Relaxed point defects in Cu3TaTe2Se2 (Cmm2)

Each is one defect in a periodic cell, named by the atoms that it adds and removes. Nearby atoms may have rearranged, and its site needn't be the most stable one. Unless it was free, the lattice is the bulk crystal's, which may come from another functional.

Cu in place of one Te atom (Cu19Se12Ta6Te11, charge -2, atomic moments summing to 0.6 μB), loosely relaxed in r2SCAN+rVV10:
48
Lattice="0 8.254 -5.7376 0 -8.254 -5.7376 -12.1211 4.127 0" pbc="T T T"
Cu -0.033 0.053 -11.432
Se -8.102 2.012 -10.063
Se -4.03 2.144 -10.057
Se -12.086 2.185 -10.029
Cu -1.988 -1.991 -8.682
Ta -8.09 0.009 -8.667
Cu -2.012 2.024 -8.688
Cu -6.07 2.064 -8.721
Cu -9.993 6.012 -8.695
Cu -10.05 2.178 -8.599
Ta -4.075 4.135 -8.64
Ta -11.941 4.198 -8.522
Te -1.845 -4.112 -7.168
Te -5.892 0.01 -7.156
Cu -9.902 4.143 -7.158
Te -6.323 4.13 -7.164
Te -10.235 8.093 -7.159
Te -10.238 0.047 -7.133
Te -2.165 0.016 -7.068
Te -1.905 4.116 -7.121
Cu -4.017 -4.124 -5.759
Cu -8.06 0.003 -5.759
Cu -11.909 4.002 -5.83
Cu -4.119 4.154 -5.774
Cu -8.078 8.257 -5.756
Se -12.058 6.041 -4.372
Se -0.014 -6.19 -4.333
Se -4.022 -2.129 -4.328
Se -8.045 -2.003 -4.34
Se -8.105 2.024 -4.332
Se -12.071 2.103 -4.299
Se -4.032 2.152 -4.346
Se -4.027 6.143 -4.331
Se -8.086 6.241 -4.331
Cu -6.045 -2.05 -2.969
Cu -6.054 2.072 -2.978
Cu -1.986 2.065 -2.992
Cu -6.058 6.195 -2.972
Cu -1.997 -2.079 -2.938
Ta -8.075 0.006 -2.941
Cu -10.098 2.016 -2.869
Ta -12.106 4.104 -2.907
Ta -4.021 4.148 -2.932
Cu -10.09 6.184 -2.913
Te -5.897 0.013 -1.402
Te -2.173 0.009 -1.406
Te -6.198 4.131 -1.409
Te -9.956 4.114 -1.35

Cu in place of one Ta atom (Cu19Se12Ta5Te12, charge -4), loosely relaxed in r2SCAN+rVV10:
48
Lattice="0 8.254 -5.7376 0 -8.254 -5.7376 -12.1211 4.127 0" pbc="T T T"
Cu -0.001 0.003 -11.25
Se -8.119 2.014 -10.064
Se -4.003 2.119 -10.058
Cu -1.908 -1.961 -8.695
Cu -1.89 1.962 -8.711
Cu -6.062 2.062 -8.746
Cu -10.227 2.154 -8.698
Cu -10.222 6.079 -8.699
Ta -8.125 0.039 -8.64
Cu -12.111 4.121 -8.616
Ta -4.006 4.1 -8.643
Te -1.868 -4.093 -7.15
Te -6.23 -4.119 -7.119
Te -10.279 0.03 -7.13
Te -5.907 0.013 -7.149
Te -2.259 0.008 -7.066
Te -9.862 4.119 -7.061
Te -6.219 4.11 -7.148
Te -1.847 4.081 -7.134
Te -10.263 8.208 -7.147
Te -5.894 8.241 -7.119
Cu -0.003 -0.002 -5.858
Cu -8.085 -0.011 -5.75
Cu -4.041 4.14 -5.752
Cu -4.036 -4.14 -5.749
Cu -8.091 8.274 -5.749
Se -12.111 -1.976 -4.43
Se -0.012 6.115 -4.421
Se -4.008 -2.14 -4.306
Se -8.099 -2.004 -4.307
Se -8.094 1.987 -4.305
Se -0.015 1.995 -4.339
Se -12.111 2.134 -4.335
Se -4.027 2.147 -4.302
Se -4.029 6.135 -4.316
Se -8.118 6.276 -4.302
Cu -6.05 -2.072 -2.967
Cu -6.079 6.197 -2.966
Cu -1.984 -2.082 -2.912
Ta -8.089 -0.022 -2.904
Ta -0.002 0.003 -2.944
Cu -10.117 2.056 -2.915
Cu -6.058 2.062 -2.94
Cu -2.012 2.063 -2.915
Ta -4.033 4.162 -2.902
Cu -10.138 6.202 -2.912
Te -2.112 -0.011 -1.35
Te -10.013 4.125 -1.352

Cu in place of one Ta atom (Cu19Se12Ta5Te12, charge -3, atomic moments summing to 0.8 μB), loosely relaxed in r2SCAN+rVV10:
48
Lattice="0 8.254 -5.7376 0 -8.254 -5.7376 -12.1211 4.127 0" pbc="T T T"
Cu 0 -0.008 -11.34
Se -8.113 2.004 -10.056
Se -4.022 2.126 -10.054
Cu -1.945 -2.031 -8.705
Cu -1.931 2.023 -8.702
Cu -10.209 2.11 -8.686
Cu -6.066 2.062 -8.728
Cu -12.11 4.102 -8.66
Cu -10.161 6.165 -8.716
Ta -8.119 0.031 -8.632
Ta -4.014 4.109 -8.637
Te -6.229 -4.121 -7.12
Te -1.869 -4.108 -7.135
Te -10.277 0.026 -7.115
Te -5.902 0.01 -7.145
Te -2.217 0.007 -7.12
Te -9.903 4.15 -7.124
Te -6.226 4.116 -7.147
Te -1.857 4.098 -7.117
Te -10.253 8.235 -7.129
Te -5.894 8.246 -7.119
Cu -12.118 4.12 -5.825
Cu -4.042 -4.132 -5.743
Cu -8.076 0 -5.747
Cu -4.054 4.132 -5.747
Cu -8.08 8.264 -5.741
Se -12.104 -2.078 -4.357
Se -0.011 6.149 -4.403
Se -4.012 -2.135 -4.309
Se -8.073 -1.992 -4.318
Se -8.091 1.996 -4.312
Se -0.017 1.982 -4.334
Se -12.112 2.144 -4.331
Se -4.033 2.138 -4.308
Se -4.041 6.122 -4.315
Se -8.115 6.27 -4.3
Cu -6.045 -2.067 -2.958
Cu -6.079 6.196 -2.959
Cu -1.99 -2.081 -2.915
Ta -8.085 -0.011 -2.903
Ta -0.004 0.004 -2.92
Cu -10.11 2.063 -2.923
Cu -6.061 2.063 -2.943
Cu -2.018 2.06 -2.919
Ta -4.036 4.148 -2.899
Cu -10.138 6.206 -2.914
Te -2.142 -0.013 -1.354
Te -9.984 4.129 -1.36

Ta in place of one Se atom (Cu18Se11Ta7Te12, charge +1), loosely relaxed in r2SCAN+rVV10:
48
Lattice="0 8.254 -5.7376 0 -8.254 -5.7376 -12.1211 4.127 0" pbc="T T T"
Se -4.129 2.19 -10.079
Se -8.19 1.956 -9.971
Cu -10.314 6.161 -9.31
Cu -1.809 2.04 -9.247
Ta -0.005 0.066 -8.975
Cu -6.123 2.095 -8.655
Cu -1.992 -2.08 -8.557
Ta -4.061 4.128 -8.6
Ta -8.113 -0.009 -8.529
Cu -10.162 2.025 -8.542
Cu -6.038 6.206 -8.539
Te -2.123 0.13 -7.279
Te -9.992 4.265 -7.306
Te -10.321 8.121 -7.27
Te -1.817 3.975 -7.25
Te -6.23 -4.085 -7.087
Te -5.853 0.028 -7.135
Te -6.191 4.11 -7.016
Te -5.951 8.25 -6.959
Te -1.829 -4.1 -6.898
Te -10.265 0.011 -6.874
Cu -0.027 7.56 -5.89
Cu -12.106 4.26 -5.843
Cu -4.098 -4.02 -5.667
Cu -7.963 0.076 -5.675
Cu -3.943 4.036 -5.686
Cu -8.219 8.218 -5.686
Ta -0.042 -6.401 -5.415
Se -12.111 2.261 -4.354
Se -7.96 -1.949 -4.31
Se -3.977 6.058 -4.255
Se -12.116 6.204 -4.296
Se -4.027 -2.063 -4.195
Se -8.049 2.058 -4.214
Se -3.964 2.106 -4.162
Se -0.014 5.971 -4.173
Se -8.157 6.258 -4.2
Cu -1.951 -2.086 -2.866
Ta -8.048 0.011 -2.863
Ta 0 0.062 -2.932
Cu -10.135 2.051 -2.894
Cu -6.042 6.197 -2.935
Cu -6.029 2.05 -2.81
Cu -1.914 2.144 -2.81
Ta -4.001 4.116 -2.787
Cu -10.191 6.268 -2.807
Te -2.152 0.081 -1.273
Te -10.003 4.201 -1.26

Ta in place of one Se atom (Cu18Se11Ta7Te12, charge +3, atomic moments summing to 1.4 μB), loosely relaxed in r2SCAN+rVV10:
48
Lattice="0 8.254 -5.7376 0 -8.254 -5.7376 -12.1211 4.127 0" pbc="T T T"
Se -8.054 1.912 -9.968
Se -3.872 2.198 -10.004
Cu -1.36 2.278 -9.19
Cu -10.761 6.403 -9.205
Ta -12.111 4.101 -9.03
Cu -6.068 -2.106 -8.574
Cu -1.98 -2.101 -8.633
Cu -5.966 2.014 -8.634
Cu -10.097 2.052 -8.639
Ta -4.027 4.152 -8.564
Cu -6.173 6.133 -8.611
Ta -8.071 -0.029 -8.499
Te -2.057 0.158 -7.399
Te -10.035 4.307 -7.406
Te -10.355 8.207 -7.156
Te -1.807 4.081 -7.136
Te -6.212 -4.158 -7.01
Te -5.852 -0.021 -7.045
Te -6.197 4.05 -7.042
Te -5.988 8.167 -7.011
Te -1.788 -4.078 -6.888
Te -10.294 0.061 -6.908
Ta -0.006 -6.423 -5.96
Cu -0.02 7.367 -6.001
Cu -12.105 4.238 -5.846
Cu -4.052 -4.051 -5.626
Cu -8.022 0.083 -5.646
Cu -3.992 4.04 -5.645
Cu -8.2 8.167 -5.645
Se -12.113 6.202 -4.35
Se -8.248 -1.921 -4.281
Se -0.017 -1.86 -4.344
Se -4.068 -2.065 -4.184
Se -8.082 2.067 -4.185
Se -4.032 6.04 -4.211
Se -12.101 10.024 -4.206
Se -3.95 2.097 -4.135
Se -8.163 6.221 -4.141
Ta -0.005 0.1 -2.937
Cu -10.182 2.087 -2.87
Cu -1.97 -2.036 -2.849
Ta -8.125 0.027 -2.834
Cu -6.032 2.018 -2.8
Cu -1.885 2.166 -2.801
Cu -10.218 6.287 -2.794
Ta -4.013 4.093 -2.747
Te -2.171 0.108 -1.243
Te -9.975 4.225 -1.237

Ta in place of one Se atom (Cu18Se11Ta7Te12, charge +5), loosely relaxed in r2SCAN+rVV10:
48
Lattice="0 8.254 -5.7376 0 -8.254 -5.7376 -12.1211 4.127 0" pbc="T T T"
Se -8.11 1.899 -10.112
Se -4.088 2.12 -10.111
Cu -10.248 6.147 -9.098
Cu -1.941 1.994 -9.008
Ta -0.016 -0.021 -8.859
Cu -1.97 -2.158 -8.729
Ta -8.092 -0.08 -8.669
Cu -10.15 1.985 -8.732
Cu -6.094 2 -8.716
Ta -4.041 4.082 -8.693
Te -2.166 -0.035 -7.296
Te -9.964 4.129 -7.333
Te -10.302 -0.087 -7.154
Te -5.901 -0.051 -7.169
Te -6.216 4.075 -7.177
Te -10.318 8.104 -7.188
Te -1.791 -4.194 -7.099
Te -1.803 3.957 -7.104
Cu -12.115 4.354 -5.953
Cu -4.016 -4.103 -5.762
Cu -8.101 0.005 -5.805
Cu -8.023 8.158 -5.756
Cu -4.117 4.003 -5.724
Cu -0.13 -6.546 -5.123
Se -8.032 -2.009 -4.396
Se -0.009 -2.033 -4.439
Se -4.011 6.006 -4.36
Se -8.075 6.168 -4.353
Se -12.119 10.299 -4.365
Se -3.964 -2.141 -4.28
Se -8.102 1.98 -4.342
Se -4.025 2.038 -4.287
Se -0.004 1.958 -4.303
Ta -0.047 -4.446 -3.479
Cu -6.02 -2.104 -2.97
Ta -8.048 -0.037 -2.993
Cu -10.158 1.971 -2.964
Cu -6.092 2.059 -2.954
Cu -10.058 6.095 -2.965
Cu -6.044 6.139 -3.003
Cu -1.919 -2.157 -2.857
Cu -2.028 1.983 -2.908
Ta -12.107 4.109 -2.888
Ta -4.013 4.055 -2.884
Te -5.908 -0.027 -1.437
Te -6.21 4.117 -1.398
Te -10.017 4.082 -1.339
Te -2.009 0.019 -1.209

Ta in place of one Se atom (Cu18Se11Ta7Te12, charge -1), loosely relaxed in r2SCAN+rVV10:
48
Lattice="0 8.254 -5.7376 0 -8.254 -5.7376 -12.1211 4.127 0" pbc="T T T"
Se -4.15 2.214 -10.077
Se -8.186 1.972 -9.991
Cu -1.828 1.988 -9.284
Cu -10.295 6.127 -9.296
Ta -12.118 4.206 -9.076
Cu -6.136 2.128 -8.665
Cu -1.983 -2.098 -8.554
Ta -4.058 4.144 -8.604
Ta -8.123 0.014 -8.539
Cu -10.154 2.031 -8.53
Cu -6.02 6.238 -8.543
Te -2.11 0.119 -7.303
Te -1.812 3.988 -7.266
Te -10.01 4.267 -7.304
Te -10.32 8.137 -7.291
Te -6.236 -4.071 -7.083
Te -5.854 0.049 -7.145
Te -6.197 4.139 -7.014
Te -5.955 8.274 -6.954
Te -1.846 -4.111 -6.895
Te -10.241 0.015 -6.876
Cu -0.015 7.338 -5.919
Cu -0.001 0.075 -5.811
Cu -4.104 -4.006 -5.671
Cu -7.952 0.096 -5.672
Cu -3.938 4.048 -5.695
Cu -8.233 8.231 -5.693
Ta -0.006 -6.611 -5.559
Se -7.947 -1.921 -4.304
Se -0.002 2.069 -4.315
Se -12.119 2.236 -4.328
Se -3.99 6.067 -4.265
Se -4.015 -2.044 -4.192
Se -8.054 2.08 -4.198
Se -3.956 2.114 -4.158
Se -8.177 6.271 -4.198
Se -0.001 5.873 -4.143
Ta -8.055 0.026 -2.86
Ta -12.12 4.207 -2.901
Cu -6.058 6.207 -2.941
Cu -1.965 -2.03 -2.826
Cu -10.135 2.11 -2.85
Cu -6.026 2.068 -2.815
Cu -1.911 2.138 -2.803
Ta -3.996 4.132 -2.791
Cu -10.207 6.279 -2.801
Te -2.122 0.127 -1.17
Te -10.012 4.262 -1.168

Ta in place of one Se atom (Cu18Se11Ta7Te12, charge -3, atomic moments summing to 1.2 μB), loosely relaxed in r2SCAN+rVV10:
48
Lattice="0 8.254 -5.7376 0 -8.254 -5.7376 -12.1211 4.127 0" pbc="T T T"
Se -4.101 2.166 -10.054
Se -8.171 1.994 -10.024
Ta -0.009 0.286 -8.898
Cu -1.974 2.113 -8.857
Cu -10.155 6.245 -8.841
Cu -6.13 2.107 -8.691
Cu -1.926 -2.09 -8.604
Ta -8.127 0.003 -8.609
Cu -10.187 2.078 -8.61
Ta -4.071 4.145 -8.631
Te -2.187 0.044 -7.172
Te -1.866 4.105 -7.179
Te -9.947 4.194 -7.158
Te -10.263 8.239 -7.184
Te -6.252 -4.085 -7.124
Te -5.895 0.035 -7.146
Te -6.24 4.157 -7.087
Te -5.885 8.304 -7.066
Te -1.823 -4.164 -6.981
Te -10.293 -0.014 -7.03
Cu -0.014 0.007 -5.816
Cu -4.096 -4.094 -5.733
Cu -8.046 0.024 -5.743
Cu -4.023 4.154 -5.736
Cu -8.112 8.269 -5.739
Ta -12.117 -1.872 -4.753
Se -12.109 2.095 -4.385
Se -4.05 -2.103 -4.308
Se -8.024 -1.955 -4.306
Se -8.038 2.028 -4.324
Se 0 1.999 -4.337
Se -4.006 2.162 -4.29
Se -3.974 6.128 -4.28
Se -8.088 6.273 -4.301
Se -12.119 10.339 -4.324
Cu -2.005 -2.071 -2.979
Cu -10.085 2.064 -2.988
Ta -12.115 4.092 -2.966
Cu -6.032 6.216 -2.966
Cu -6.034 -2.012 -2.895
Ta -8.046 0.033 -2.895
Cu -6.03 2.1 -2.929
Cu -1.972 2.093 -2.908
Ta -3.99 4.149 -2.852
Cu -10.135 6.212 -2.928
Te -2.147 -0.009 -1.399
Te -9.955 4.125 -1.405
Cu -12.114 4.064 -0.047

Ta in place of one Se atom (Cu18Se11Ta7Te12, charge +2, atomic moments summing to 0.7 μB), loosely relaxed in r2SCAN+rVV10:
48
Lattice="0 8.254 -5.7376 0 -8.254 -5.7376 -12.1211 4.127 0" pbc="T T T"
Se -8.063 1.922 -9.966
Se -3.871 2.216 -10.015
Cu -1.363 2.294 -9.153
Cu -10.749 6.411 -9.16
Ta -12.108 4.074 -9.131
Cu -6.059 -2.088 -8.579
Cu -1.972 -2.107 -8.635
Cu -10.124 2.027 -8.634
Cu -5.964 2.019 -8.648
Ta -4.023 4.156 -8.564
Cu -6.167 6.142 -8.601
Ta -8.074 -0.021 -8.5
Te -2.047 0.173 -7.441
Te -10.048 4.296 -7.432
Te -5.847 -0.007 -7.05
Te -1.816 4.076 -7.119
Te -10.344 8.202 -7.141
Te -6.215 -4.132 -7.006
Te -6.201 4.05 -7.046
Te -5.983 8.182 -7.008
Te -1.801 -4.082 -6.902
Te -10.277 0.042 -6.911
Cu -0.018 7.331 -6.02
Cu -12.118 4.244 -5.858
Ta -0.001 -6.509 -5.828
Cu -4.052 -4.027 -5.628
Cu -8.013 0.094 -5.644
Cu -4.004 4.036 -5.641
Cu -8.186 8.174 -5.64
Se -0.016 -1.864 -4.351
Se -12.117 6.204 -4.357
Se -8.23 -1.91 -4.28
Se -4.061 -2.054 -4.173
Se -8.094 2.076 -4.178
Se -4.031 6.045 -4.22
Se -12.108 9.963 -4.229
Se -3.969 2.096 -4.128
Se -8.149 6.225 -4.149
Ta -0.005 0.102 -2.947
Cu -10.194 2.08 -2.854
Cu -1.956 -2.042 -2.837
Ta -8.125 0.032 -2.83
Cu -6.052 2.04 -2.789
Cu -1.895 2.164 -2.812
Cu -10.207 6.283 -2.816
Ta -4.014 4.104 -2.75
Te -2.147 0.113 -1.238
Te -9.993 4.234 -1.235

Ta in place of one Se atom (Cu18Se11Ta7Te12, charge +4, atomic moments summing to 0.6 μB), loosely relaxed in r2SCAN+rVV10:
48
Lattice="0 8.254 -5.7376 0 -8.254 -5.7376 -12.1211 4.127 0" pbc="T T T"
Se -8.055 1.913 -9.963
Se -3.873 2.193 -9.971
Cu -1.373 2.284 -9.203
Cu -10.77 6.413 -9.235
Ta -0.013 -0.022 -9.054
Cu -6.059 -2.109 -8.569
Cu -1.976 -2.109 -8.615
Cu -5.979 2.027 -8.622
Cu -10.106 2.061 -8.65
Cu -6.182 6.127 -8.613
Ta -8.066 -0.031 -8.494
Ta -4.029 4.156 -8.54
Te -2.052 0.144 -7.388
Te -10.052 4.336 -7.438
Te -10.358 8.212 -7.16
Te -1.808 4.1 -7.117
Te -6.202 -4.183 -7.006
Te -5.846 -0.01 -7.05
Te -6.205 4.053 -7.028
Te -5.989 8.169 -7.011
Te -1.777 -4.091 -6.882
Te -10.287 0.053 -6.911
Ta -12.106 -2.297 -5.983
Cu -0.028 7.351 -6.019
Cu -12.093 4.244 -5.842
Cu -4.047 -4.058 -5.613
Cu -8.015 0.095 -5.643
Cu -3.993 4.04 -5.634
Cu -8.205 8.171 -5.645
Se -0.03 -1.868 -4.351
Se -12.095 6.206 -4.354
Se -8.264 -1.913 -4.281
Se -4.072 -2.068 -4.168
Se -8.074 2.072 -4.191
Se -4.017 6.029 -4.194
Se -12.11 10.026 -4.202
Se -3.947 2.087 -4.14
Se -8.158 6.22 -4.132
Ta -0.007 0.096 -2.941
Cu -10.19 2.093 -2.887
Cu -1.969 -2.031 -2.845
Ta -8.13 0.036 -2.836
Cu -6.026 2.007 -2.807
Cu -1.875 2.165 -2.82
Cu -10.215 6.282 -2.795
Ta -3.999 4.075 -2.741
Te -2.172 0.119 -1.247
Te -9.972 4.215 -1.242

Ta in place of one Se atom (Cu18Se11Ta7Te12, charge -2, atomic moments summing to 0.6 μB), loosely relaxed in r2SCAN+rVV10:
48
Lattice="0 8.254 -5.7376 0 -8.254 -5.7376 -12.1211 4.127 0" pbc="T T T"
Se -4.119 2.222 -10.065
Se -8.189 1.971 -9.981
Cu -1.779 2.044 -9.289
Cu -10.318 6.14 -9.278
Ta -0.004 0.079 -9.133
Cu -6.128 2.126 -8.672
Ta -4.053 4.15 -8.592
Cu -1.98 -2.101 -8.548
Ta -8.134 0.012 -8.533
Cu -10.176 2.021 -8.523
Cu -6.024 6.243 -8.548
Te -2.113 0.134 -7.328
Te -10.025 4.264 -7.31
Te -10.318 8.148 -7.265
Te -1.821 4.007 -7.227
Te -6.23 -4.068 -7.067
Te -5.857 0.056 -7.138
Te -6.206 4.141 -7.019
Te -5.956 8.282 -6.961
Te -1.834 -4.117 -6.883
Te -10.252 -0.011 -6.872
Cu -12.104 11.432 -5.954
Cu -0.018 0.065 -5.816
Cu -4.093 -4 -5.666
Cu -7.957 0.093 -5.672
Cu -3.956 4.067 -5.688
Cu -8.224 8.235 -5.689
Ta -0.005 -6.642 -5.607
Se -7.963 -1.918 -4.298
Se 0.001 -1.905 -4.335
Se -0.01 2.059 -4.318
Se -4.006 6.079 -4.254
Se -4.01 -2.041 -4.184
Se -8.055 2.078 -4.205
Se -3.95 2.124 -4.154
Se -0.01 5.851 -4.161
Se -8.174 6.272 -4.2
Ta -8.06 0.029 -2.856
Ta -12.119 4.19 -2.901
Cu -6.067 6.209 -2.928
Cu -1.956 -2.027 -2.813
Cu -10.135 2.111 -2.846
Cu -6.026 2.08 -2.821
Cu -1.907 2.127 -2.786
Ta -3.99 4.141 -2.784
Cu -10.215 6.264 -2.811
Te -2.133 0.114 -1.16
Te -9.968 4.251 -1.196

Ta in place of one Se atom (Cu18Se11Ta7Te12, charge -4, atomic moments summing to 0.6 μB), relaxed in r2SCAN+rVV10:
48
Lattice="0 8.254 -5.7376 0 -8.254 -5.7376 -12.1211 4.127 0" pbc="T T T"
Se -4.112 2.164 -10.052
Se -8.177 1.988 -10.024
Ta -0.008 0.309 -8.901
Cu -1.977 2.125 -8.852
Cu -10.146 6.266 -8.854
Cu -6.143 2.108 -8.675
Cu -1.929 -2.092 -8.606
Ta -8.132 -0.006 -8.607
Cu -10.2 2.061 -8.608
Ta -4.07 4.146 -8.631
Te -2.186 0.042 -7.174
Te -1.877 4.113 -7.159
Te -9.954 4.197 -7.17
Te -10.256 8.245 -7.17
Te -6.266 -4.087 -7.115
Te -5.887 0.037 -7.128
Te -6.249 4.157 -7.075
Te -5.874 8.309 -7.065
Te -1.824 -4.173 -6.974
Te -10.304 -0.043 -7.017
Cu -0.014 0.005 -5.81
Cu -4.101 -4.094 -5.737
Cu -8.054 0.011 -5.749
Cu -4.034 4.164 -5.735
Cu -8.105 8.263 -5.741
Ta -0.002 -5.965 -4.738
Se -0.002 -2.05 -4.393
Se -4.048 -2.102 -4.313
Se -8.003 -1.969 -4.312
Se -8.029 2.021 -4.342
Se -4.016 2.164 -4.296
Se -12.111 6.128 -4.338
Se -3.982 6.133 -4.28
Se -0.008 6.23 -4.331
Se -8.062 6.263 -4.309
Cu -2.008 -2.07 -2.978
Cu -10.086 2.054 -3.024
Ta -12.108 4.088 -2.959
Cu -6.023 -2.011 -2.884
Ta -8.054 0.028 -2.906
Cu -6.041 2.103 -2.923
Cu -1.972 2.085 -2.919
Ta -3.989 4.148 -2.851
Cu -10.117 6.202 -2.95
Cu -6.023 6.221 -2.947
Te -2.145 -0.011 -1.39
Te -9.937 4.108 -1.423
Cu -12.09 4.102 -0.046

Ta in place of one Te atom (Cu18Se12Ta7Te11, charge +1, atomic moments summing to 1.5 μB), loosely relaxed in r2SCAN+rVV10:
48
Lattice="0 8.254 -5.7376 0 -8.254 -5.7376 -12.1211 4.127 0" pbc="T T T"
Se -12.077 2.144 -10.069
Se -8.108 2 -10.037
Se -4.058 2.117 -10.035
Cu -1.967 -2.089 -8.706
Ta -8.092 -0.02 -8.663
Cu -6.087 2.044 -8.671
Cu -2.01 2.06 -8.702
Cu -10.041 2.225 -8.559
Ta -11.951 4.148 -8.619
Ta -4.114 4.116 -8.642
Cu -10.081 6.106 -8.65
Te -2.087 -0.015 -7.156
Te -1.859 -4.153 -7.142
Te -5.912 -0.03 -7.137
Te -10.257 0.056 -7.13
Te -6.342 4.112 -7.113
Te -1.926 4.126 -7.138
Te -10.275 8.197 -7.137
Ta -9.707 4.218 -7.037
Cu -8.085 0.001 -5.754
Cu -11.949 4.132 -5.799
Cu -8.101 8.247 -5.753
Cu -4.044 -4.15 -5.748
Cu -4.105 4.154 -5.749
Cu -0.029 8.253 -5.736
Se -0.011 -6.246 -4.357
Se -12.118 2.148 -4.356
Se -12.099 6.109 -4.354
Se -4.082 -2.154 -4.319
Se -8.106 -2 -4.314
Se -8.106 2.015 -4.34
Se -4.057 2.139 -4.344
Se -4.033 6.137 -4.316
Se -8.103 6.226 -4.339
Cu -2.05 -2.071 -2.968
Cu -2.035 2.048 -2.979
Cu -10.126 2.057 -2.951
Cu -6.072 2.066 -2.966
Cu -6.071 6.175 -2.969
Cu -6.102 -2.065 -2.93
Ta -8.096 0.015 -2.924
Ta -0.005 -0.001 -2.917
Ta -4.043 4.132 -2.918
Cu -10.116 6.194 -2.935
Te -5.924 0.01 -1.395
Te -2.182 -0.012 -1.409
Te -9.96 4.121 -1.383
Te -6.222 4.118 -1.398

Ta in place of one Te atom (Cu18Se12Ta7Te11, charge +3, atomic moments summing to 1.4 μB), loosely relaxed in r2SCAN+rVV10:
48
Lattice="0 8.254 -5.7376 0 -8.254 -5.7376 -12.1211 4.127 0" pbc="T T T"
Se -8.19 1.881 -9.975
Se -4.128 2.06 -10.008
Se -11.917 2.3 -9.879
Cu -10.458 6.717 -9.188
Cu -6.153 1.944 -8.656
Cu -1.915 -2.026 -8.642
Ta -8.153 -0.13 -8.631
Cu -2.115 2.023 -8.647
Ta -4.197 4.051 -8.61
Ta -11.936 4.372 -8.622
Cu -6.183 6.108 -8.473
Cu -10.061 2.417 -8.187
Te -1.866 -4.147 -7.155
Ta -9.029 5.574 -7.231
Te -5.972 -0.137 -7.108
Te -10.294 -0.015 -7.093
Te -1.908 0.015 -7.055
Te -1.991 4.141 -7.142
Te -5.894 8.253 -7.071
Te -6.454 3.971 -7.008
Te -10.371 8.15 -7.039
Cu -11.247 4.134 -6.091
Cu -4.076 -4.201 -5.737
Cu -8.151 -0.125 -5.697
Cu -4.158 4.183 -5.744
Cu -8.115 8.12 -5.742
Se -0.31 -6.203 -4.522
Se -12.074 2.11 -4.457
Se -4.035 2.135 -4.366
Se -12.007 5.992 -4.449
Se -8.174 6.087 -4.397
Se -4.225 -2.216 -4.265
Se -8.074 1.852 -4.299
Se -3.999 6.154 -4.298
Se -8.242 -2.275 -4.079
Cu -2.102 -2.111 -3.039
Cu -10.137 1.942 -3.024
Cu -6.028 2.013 -2.968
Cu -1.98 2.043 -3.039
Ta -12.102 4.046 -2.993
Cu -6.087 6.127 -3.026
Ta -4.029 4.122 -2.931
Cu -10.144 6.139 -2.922
Ta -8.08 -0.075 -2.823
Te -2.154 -0.041 -1.482
Te -9.948 4.016 -1.429
Te -6.23 4.076 -1.426
Cu -0.008 -0.02 -0.037

Ta in place of one Te atom (Cu18Se12Ta7Te11, charge +5), loosely relaxed in r2SCAN+rVV10:
48
Lattice="0 8.254 -5.7376 0 -8.254 -5.7376 -12.1211 4.127 0" pbc="T T T"
Cu -0.048 0.024 -11.449
Se -8.104 2.054 -10.091
Se -4.036 2.133 -10.008
Se -12.027 2.21 -9.951
Se -12.089 6.097 -9.955
Ta -8.136 0.019 -8.785
Cu -1.978 -2.035 -8.667
Cu -6.094 2.031 -8.73
Cu -2.011 2.047 -8.632
Ta -4.141 4.127 -8.626
Ta -12.048 4.155 -8.547
Cu -9.73 2.792 -8.188
Cu -9.721 5.401 -8.103
Te -5.96 -0.075 -7.25
Te -1.882 -4.152 -7.161
Te -10.252 0.221 -7.24
Te -6.49 4.122 -7.156
Te -10.293 8.018 -7.23
Te -1.948 4.17 -7.135
Te -2.064 -0.005 -7.019
Cu -8.119 -0.153 -5.856
Cu -8.141 8.39 -5.879
Cu -4.06 -4.181 -5.766
Cu -11.624 4.146 -5.825
Ta -8.962 4.123 -5.805
Cu -4.166 4.172 -5.778
Se -8.176 2.083 -4.468
Se -8.163 6.144 -4.454
Se -12.088 2.16 -4.369
Se -4.102 2.16 -4.388
Se -12.102 6.117 -4.352
Se -4.077 -2.171 -4.341
Se -8.142 -2.072 -4.33
Se -4.034 6.159 -4.34
Cu -6.115 2.123 -3.05
Cu -6.101 6.137 -3.059
Cu -2.063 -2.054 -3.012
Cu -6.11 -2.045 -3.024
Ta -8.173 -0.026 -3.036
Cu -2.064 2.044 -3.01
Ta 0 0.005 -2.907
Cu -10.147 2.062 -2.939
Ta -4.061 4.148 -2.947
Cu -10.137 6.193 -2.945
Te -5.978 0.053 -1.522
Te -2.191 -0.004 -1.422
Te -6.255 4.125 -1.433
Te -9.969 4.133 -1.345

Ta in place of one Te atom (Cu18Se12Ta7Te11, charge -1, atomic moments summing to 1.4 μB), loosely relaxed in r2SCAN+rVV10:
48
Lattice="0 8.254 -5.7376 0 -8.254 -5.7376 -12.1211 4.127 0" pbc="T T T"
Cu -0.036 0.004 -11.397
Se -8.071 1.989 -10.062
Se -12.08 2.132 -10.028
Se -4.015 2.126 -10.041
Se -12.101 6.135 -10.023
Cu -1.971 -2.027 -8.682
Ta -8.088 -0.013 -8.672
Cu -6.052 2.044 -8.704
Cu -1.992 2.017 -8.665
Cu -10.008 2.21 -8.59
Ta -4.083 4.113 -8.631
Cu -10.02 6.07 -8.608
Ta -11.869 4.135 -8.469
Te -5.893 -0.016 -7.157
Te -6.207 -4.13 -7.13
Te -1.857 -4.125 -7.137
Te -2.146 -0.013 -7.084
Te -10.222 0.078 -7.137
Te -6.328 4.113 -7.142
Te -1.917 4.106 -7.111
Te -10.243 8.178 -7.134
Ta -9.681 4.15 -6.948
Cu -8.056 0.01 -5.759
Cu -11.969 4.133 -5.786
Cu -8.078 8.247 -5.755
Cu -4.025 -4.14 -5.739
Cu -4.115 4.156 -5.748
Se -4.035 -2.148 -4.304
Se -8.069 -1.987 -4.327
Se -8.11 2.033 -4.335
Se -4.043 2.146 -4.329
Se -12.103 2.151 -4.301
Se -12.097 6.109 -4.311
Se -4.026 6.137 -4.309
Se -8.102 6.219 -4.335
Cu -6.064 -2.062 -2.954
Cu -6.064 2.072 -2.968
Cu -6.067 6.177 -2.97
Cu -2.025 -2.072 -2.911
Ta -8.097 0.014 -2.934
Ta -0.01 0.005 -2.886
Cu -10.116 2.06 -2.894
Cu -2.021 2.061 -2.945
Ta -4.027 4.141 -2.909
Cu -10.108 6.193 -2.898
Te -5.907 0.007 -1.408
Te -2.181 0.005 -1.367
Te -9.974 4.128 -1.332
